Relaxed structures: Pa-3 PdAs2(100) on Fm-3m TiN(100)

1 cell of PdAs2(100) on 4 of TiN(100), with [001] along [011]; the film is strained by −0.4% and −0.4% in the plane and +0.5% along its normal. The learned potential PET-MAD placed the film on the substrate, for up to three pairs of terminations. DFT then relaxed up to 6 Å on each side of the interface, with the rest of the substrate held and the rest of the film rigid, and the same atoms of each slab alone.

The interface (16 As, 24 N, 8 Pd and 24 Ti atoms), relaxed in r2SCAN+rVV10:
72
Lattice="5.9858 0 0 0 5.9858 0 0 0 38.4" pbc="T T F"
N 0.001 0 7.455
N 2.994 0 7.455
N 0.001 2.993 7.455
N 2.994 2.993 7.455
Ti 1.496 1.494 7.637
Ti 4.489 1.494 7.637
Ti 1.496 4.487 7.637
Ti 4.489 4.487 7.637
N 1.496 1.495 9.618
N 4.489 1.495 9.618
Ti 2.991 2.991 9.638
Ti 5.984 2.991 9.638
N 1.496 4.488 9.618
N 4.489 4.488 9.618
Ti 2.991 5.984 9.638
Ti 5.984 5.984 9.638
Ti 1.494 1.496 11.718
Ti 4.487 1.496 11.718
N -0.001 2.992 11.748
N 2.992 2.992 11.748
Ti 1.494 4.489 11.718
Ti 4.487 4.489 11.718
N -0.001 5.984 11.748
N 2.992 5.984 11.748
N 1.499 1.496 13.825
N 4.492 1.496 13.825
N 1.498 4.49 13.83
N 4.491 4.488 13.83
Ti 2.994 0 13.878
Ti 0.001 2.992 13.878
Ti 2.995 2.993 13.869
Ti 0.003 5.985 13.869
Ti 1.499 1.497 15.957
Ti 4.492 1.494 15.957
N 0.003 2.996 16.006
N 2.997 2.994 15.982
Ti 1.504 4.483 15.956
Ti 4.497 4.494 15.956
N 0.004 5.983 15.982
N 2.996 5.981 16.006
N 1.506 1.505 18.002
N 4.499 1.486 18.002
Ti 0.004 2.996 18.039
Ti 2.998 5.981 18.039
Ti 0.014 0.002 18.069
Ti 3.006 2.989 18.069
N 1.503 4.48 18.082
N 4.496 4.497 18.082
As 0.283 0.703 20.603
As 3.276 2.286 20.602
Pd 2.529 0.023 21.302
Pd 5.522 2.966 21.302
As 1.813 3.696 21.879
As 4.806 5.278 21.88
As 1.688 0.698 23.581
As 4.681 2.289 23.581
Pd 2.394 3.003 24.266
Pd 5.388 5.971 24.267
As 0.096 3.665 24.946
As 3.089 5.309 24.945
As 0.099 0.699 26.571
As 3.092 2.286 26.566
Pd 2.385 0.007 27.262
Pd 5.375 2.98 27.263
As 1.687 3.689 27.94
As 4.68 5.281 27.943
As 1.772 0.676 29.69
As 4.761 2.312 29.69
Pd 2.438 3.034 30.177
Pd 5.438 5.941 30.18
As 0.243 3.755 30.947
As 3.24 5.217 30.945

The strained slab of Pa-3 PdAs2(100) alone (16 As and 8 Pd atoms), relaxed in r2SCAN+rVV10:
24
Lattice="5.9858 0 0 0 5.9858 0 0 0 24" pbc="T T F"
As 0.483 0.762 6.853
As 3.476 2.227 6.853
Pd 2.66 0.021 7.649
Pd 5.652 2.969 7.648
As 1.978 3.653 8.106
As 4.971 5.323 8.107
As 1.726 0.698 9.801
As 4.719 2.291 9.8
Pd 2.449 3.01 10.498
Pd 5.442 5.965 10.499
As 0.15 3.679 11.175
As 3.143 5.296 11.174
As 0.18 0.7 12.812
As 3.173 2.287 12.806
Pd 2.467 0.008 13.502
Pd 5.456 2.981 13.504
As 1.768 3.69 14.18
As 4.762 5.282 14.183
As 1.853 0.677 15.93
As 4.842 2.313 15.93
Pd 2.52 3.034 16.417
Pd 5.519 5.941 16.42
As 0.325 3.756 17.187
As 3.322 5.218 17.185
